Relaxed structures from a DFT study of a free-standing 2.36 nm thick (111) film of Al3Sc (Pm-3m); 10 atomic layers

They can include metastable forms, forms that only their symmetry keeps from distorting, and reference structures, such as a clean host or a free molecule. Many lattices were held, and may come from another functional.

A film (30 Al and 10 Sc atoms), relaxed in PBEsol:
40
Lattice="5.7793 0 0 2.8897 5.0051 0 0 0 36.2" pbc="T T F"
Al 2.89 0.023 7.38
Al 1.465 2.491 7.38
Al 4.315 2.491 7.38
Sc 0 0 7.552
Al 1.471 0.849 9.823
Al 4.309 0.849 9.823
Al 2.89 3.307 9.823
Sc 5.779 3.337 9.9
Sc 2.89 1.668 12.225
Al 5.779 1.669 12.219
Al 4.335 4.17 12.219
Al 7.223 4.17 12.219
Sc 0 0 14.584
Al 4.336 2.504 14.571
Al 7.222 2.504 14.571
Al 5.779 5.003 14.571
Al 1.445 0.834 16.922
Al 4.334 0.834 16.922
Al 2.89 3.337 16.922
Sc 5.779 3.337 16.932
Sc 2.89 1.668 19.268
Al 5.779 1.669 19.278
Al 4.335 4.171 19.278
Al 7.224 4.171 19.278
Sc 0 0 21.616
Al 2.89 0.002 21.629
Al 1.447 2.501 21.629
Al 4.333 2.501 21.629
Al 1.446 0.835 23.981
Al 4.334 0.835 23.981
Al 2.89 3.336 23.981
Sc 5.779 3.337 23.975
Sc 2.89 1.668 26.3
Al 5.779 1.698 26.377
Al 4.36 4.156 26.377
Al 7.198 4.156 26.377
Sc 0 0 28.648
Al 4.354 2.514 28.82
Al 7.204 2.514 28.82
Al 5.779 4.982 28.82

A film (30 Al and 10 Sc atoms), relaxed in r2SCAN:
40
Lattice="5.7793 0 0 2.8897 5.0051 0 0 0 36.2" pbc="T T F"
Al 2.89 0.031 7.339
Al 1.472 2.487 7.339
Al 4.308 2.487 7.339
Sc 0 0 7.497
Al 1.471 0.849 9.78
Al 4.308 0.849 9.78
Al 2.89 3.306 9.78
Sc 5.779 3.337 9.85
Sc 2.89 1.668 12.187
Al 5.779 1.665 12.184
Al 4.332 4.172 12.184
Al 7.227 4.172 12.184
Al 4.338 2.505 14.547
Al 7.221 2.505 14.547
Al 5.779 5.001 14.547
Sc 0 0 14.558
Al 1.447 0.835 16.913
Al 4.333 0.835 16.913
Al 2.89 3.335 16.913
Sc 5.779 3.337 16.922
Sc 2.89 1.668 19.278
Al 5.779 1.67 19.287
Al 4.336 4.17 19.287
Al 7.222 4.17 19.287
Sc 0 0 21.642
Al 2.89 0.004 21.653
Al 1.448 2.501 21.653
Al 4.331 2.501 21.653
Al 1.442 0.833 24.016
Al 4.337 0.833 24.016
Al 2.89 3.34 24.016
Sc 5.779 3.337 24.013
Sc 2.89 1.668 26.35
Al 5.779 1.699 26.42
Al 4.361 4.156 26.42
Al 7.198 4.156 26.42
Sc 0 0 28.703
Al 4.361 2.518 28.861
Al 7.197 2.518 28.861
Al 5.779 4.974 28.861
